Relaxed point defects in CuHgI3 (C2221)

Each is one defect in a periodic cell, named by the atoms that it adds and removes. Nearby atoms may have rearranged, and its site needn't be the most stable one. Unless it was free, the lattice is the bulk crystal's, which may come from another functional.

One interstitial H atom (Cu10HHg10I30, charge +1), loosely relaxed in HSE06:
51
Lattice="-9.314 3.0529 -6.0462 -9.314 -3.0529 6.0462 0 12.2116 6.0462" pbc="T T T"
Hg -7.472 5.869 -2.664
I -12.532 1.707 -1.628
I -9.322 10.461 -1.551
I -9.443 4.328 -1.538
I -6.163 1.66 -1.397
Hg -2.308 2.633 -0.544
Hg -10.912 0.033 -0.066
Cu -13.978 3.171 0.024
Hg -10.906 6.18 0.039
Hg -10.949 12.183 -0.024
Cu -4.662 6.14 0.081
I -15.462 1.442 1.361
I -6.178 4.484 1.373
I -15.472 7.527 1.391
I -6.12 10.593 1.377
I -9.389 1.795 1.531
I -9.275 7.879 1.504
I -9.352 13.946 1.49
I -12.523 10.577 1.646
I -3.26 1.386 1.672
I -12.486 4.508 1.66
I -3.119 7.51 1.656
Hg -7.718 0.092 2.931
Cu -13.999 -0.019 2.977
Cu -13.978 6.143 3.026
Cu -4.653 9.139 2.977
Hg -7.753 12.206 2.982
Cu -4.716 3.13 3.058
Hg -7.73 6.128 3.076
Cu -13.985 12.236 3.055
I -12.562 1.797 4.311
I -3.167 4.72 4.392
I -12.503 7.789 4.429
I -3.215 10.812 4.415
I -9.321 10.478 4.534
I -9.321 4.387 4.573
I -9.247 -1.609 4.703
I -6.174 1.692 4.671
I -15.452 4.781 4.729
I -6.133 7.776 4.664
I -15.457 10.838 4.702
Cu -4.665 6.098 6.029
Hg -10.897 6.176 6.065
Cu -13.942 9.225 6.106
Cu -4.729 12.183 6.064
H -8.919 0.388 6.486
I -6.207 10.539 7.453
I -9.321 1.542 7.593
I -9.337 7.898 7.624
I -12.431 10.602 7.715
Hg -7.708 6.145 9.083

One interstitial H atom (Cu10HHg10I30, atomic moments summing to 0.7 μB), relaxed in HSE06:
51
Lattice="-9.314 3.0529 -6.0462 -9.314 -3.0529 6.0462 0 12.2116 6.0462" pbc="T T T"
Hg -7.569 6.018 -2.864
I -12.488 1.707 -1.606
I -9.31 10.473 -1.591
I -6.206 1.678 -1.369
I -9.314 4.382 -1.447
Hg -2.72 2.021 -1.009
Hg -10.887 0.061 -0.018
Cu -4.561 0.122 0.049
Cu -13.963 3.134 0.036
Hg -10.935 6.176 0.008
Hg -10.919 12.163 -0.018
Cu -4.675 6.155 0.051
I -15.365 1.417 1.443
I -6.137 4.497 1.417
I -15.463 7.549 1.398
I -6.15 10.613 1.38
I -9.3 7.893 1.513
I -9.352 13.95 1.481
I -9.318 1.77 1.567
I -12.467 4.526 1.661
I -3.164 7.55 1.664
I -12.516 10.585 1.659
I -3.181 1.38 1.885
Hg -7.615 0.072 2.995
Cu -13.978 6.132 3.033
Hg -7.752 6.123 3.039
Cu -4.729 9.125 2.987
Hg -7.759 12.237 3.014
Cu -13.964 12.273 3.049
Cu -4.662 3.123 3.091
Cu -13.823 0.085 3.197
I -12.446 1.917 4.423
I -3.142 4.788 4.397
I -12.508 7.798 4.431
I -3.227 10.756 4.419
I -9.317 4.429 4.617
I -9.306 10.49 4.557
I -6.149 1.737 4.743
I -15.489 4.795 4.7
I -6.171 7.773 4.684
I -15.448 10.869 4.681
I -9.064 -1.538 4.795
Cu -4.661 6.116 6.027
Hg -10.915 6.205 6.105
Cu -13.98 9.234 6.07
H -9.253 0.148 6.315
I -6.114 10.598 7.414
I -9.398 1.403 7.461
I -9.344 7.946 7.646
I -12.48 10.618 7.678
Hg -7.697 6.185 9.07

One interstitial H atom (Cu10HHg10I30, charge -1), relaxed in HSE06:
51
Lattice="-9.314 3.0529 -6.0462 -9.314 -3.0529 6.0462 0 12.2116 6.0462" pbc="T T T"
Hg -7.742 6.142 -3.076
I -12.465 1.656 -1.599
I -9.323 4.418 -1.511
I -9.341 10.483 -1.458
I -6.115 1.597 -1.424
Hg -10.851 0.022 0.023
Cu -4.598 0.006 0.02
Cu -13.972 3.005 0.022
Cu -4.608 5.884 -0.046
Hg -10.931 6.161 -0.029
Hg -11.034 12.254 -0.009
I -6.043 4.168 1.237
I -6.128 10.555 1.333
I -15.473 1.376 1.388
I -15.43 7.553 1.421
I -9.296 1.806 1.524
H -6.495 7.414 1.5
I -3.117 7.437 1.496
I -12.492 4.455 1.63
I -9.809 8.068 1.57
I -9.307 13.905 1.562
I -3.11 1.371 1.712
I -12.489 10.65 1.775
Cu -5.448 8.236 2.47
Hg -7.496 6.506 2.661
Cu -13.97 -0.03 2.993
Cu -13.975 6.099 3.022
Hg -7.693 12.137 3.01
Hg -7.721 0.103 3.112
Cu -4.648 3.046 3.078
Cu -14.025 12.263 3.084
I -12.382 1.6 4.295
I -8.968 4.767 4.286
I -3.221 4.764 4.373
I -12.543 7.758 4.444
I -3.119 10.905 4.418
I -9.282 -1.715 4.565
I -15.398 4.603 4.629
I -9.245 10.447 4.634
I -15.481 10.825 4.704
I -6.108 1.69 4.758
I -5.949 8.014 4.99
Hg -10.836 6.108 5.956
Hg -10.963 -0.034 6.073
Cu -4.586 6.144 6.1
Cu -13.957 9.223 6.093
I -9.303 1.779 7.479
I -6.143 10.684 7.528
I -9.335 7.836 7.604
I -12.436 10.563 7.694
Hg -7.754 6.082 9.124

One interstitial H atom (Cu10HHg10I30, charge -2, atomic moments summing to 0.7 μB), relaxed in HSE06:
51
Lattice="-9.314 3.0529 -6.0462 -9.314 -3.0529 6.0462 0 12.2116 6.0462" pbc="T T T"
Hg -7.751 6.205 -3.045
I -12.46 1.653 -1.578
I -6.122 1.547 -1.475
I -9.327 4.444 -1.506
I -9.273 10.535 -1.463
Hg -11.058 12.212 -0.051
Cu -4.578 0.014 0.013
Cu -4.55 5.888 -0.031
Hg -10.944 6.161 0.024
Cu -13.951 2.985 0.078
I -5.963 4.073 1.134
I -6.092 10.534 1.325
I -15.498 1.391 1.425
I -15.475 7.572 1.428
I -9.289 1.778 1.478
H -6.562 7.4 1.522
I -9.791 8.096 1.542
I -9.34 13.887 1.561
I -3.078 1.354 1.725
I -12.492 4.455 1.676
I -3.256 7.334 1.68
I -12.504 10.66 1.768
Cu -5.517 8.21 2.531
Hg -7.455 6.369 2.612
Hg -7.709 12.095 2.944
Cu -13.965 -0.026 2.997
Cu -13.978 6.143 3.036
Hg -7.727 0.129 3.134
Cu -4.647 3.053 3.079
Cu -14.034 12.262 3.093
I -8.78 4.586 4.109
I -12.352 1.609 4.266
I -3.244 4.742 4.419
I -12.563 7.833 4.382
I -3.11 10.915 4.404
I -9.281 -1.663 4.618
I -15.363 4.607 4.65
I -9.254 10.419 4.59
I -15.513 10.873 4.719
I -6.066 1.666 4.78
I -6.036 8.037 5.034
Hg -10.769 5.968 5.974
Cu -13.972 9.232 6.012
Hg -10.977 0.019 6.113
Cu -4.645 6.17 6.086
Hg -10.838 12.185 6.055
I -9.32 1.839 7.515
I -6.12 10.731 7.544
I -9.288 8.052 7.665
I -12.469 10.56 7.674
Hg -7.812 6.206 9.022

One interstitial H atom (Cu10HHg10I30, charge -3), loosely relaxed in HSE06:
51
Lattice="-9.314 3.0529 -6.0462 -9.314 -3.0529 6.0462 0 12.2116 6.0462" pbc="T T T"
Hg -7.689 5.96 -2.977
I -9.348 10.604 -1.707
I -9.397 4.276 -1.558
I -12.31 1.412 -1.418
I -6.221 1.608 -1.352
Cu -13.902 2.987 -0.184
Cu -4.415 6.135 -0.062
Hg -10.885 6.166 -0.063
Hg -10.956 12.215 -0.012
I -9.469 8.186 1.049
I -5.805 4.331 1.111
I -6.248 10.508 1.285
I -15.35 1.392 1.415
I -15.449 7.529 1.366
I -9.244 13.913 1.398
I -12.55 4.535 1.531
I -12.648 10.566 1.475
I -3.089 1.239 1.649
I -3.228 7.612 1.696
I -9.231 2.564 1.765
H -8.811 4.929 2.114
Hg -8.091 0.17 2.69
Cu -4.73 2.871 2.941
Hg -7.917 6.073 2.907
Cu -13.974 6.121 3.004
Cu -4.851 9.125 3.007
Cu -13.941 -0.07 3.081
Hg -7.724 12.143 3.09
Cu -13.844 12.291 3.091
I -9.623 10.414 4.017
I -12.321 1.6 4.287
I -3.335 4.636 4.292
I -3.258 10.755 4.349
I -12.55 7.818 4.384
I -6.198 1.476 4.541
I -15.376 4.637 4.621
I -6.397 7.71 4.553
I -15.479 10.835 4.568
I -9.121 -1.693 4.749
I -9.348 4.281 5.251
Cu -4.792 6.119 5.858
Cu -14.121 9.188 6.025
Cu -4.653 12.2 6.044
Hg -10.94 -0.052 6.073
Hg -10.956 6.285 6.081
Hg -9.825 11.399 6.853
I -6.044 10.564 7.482
I -9.358 8.114 7.566
I -12.665 10.447 7.692
I -9.384 1.625 7.77
Hg -7.766 6.241 8.874
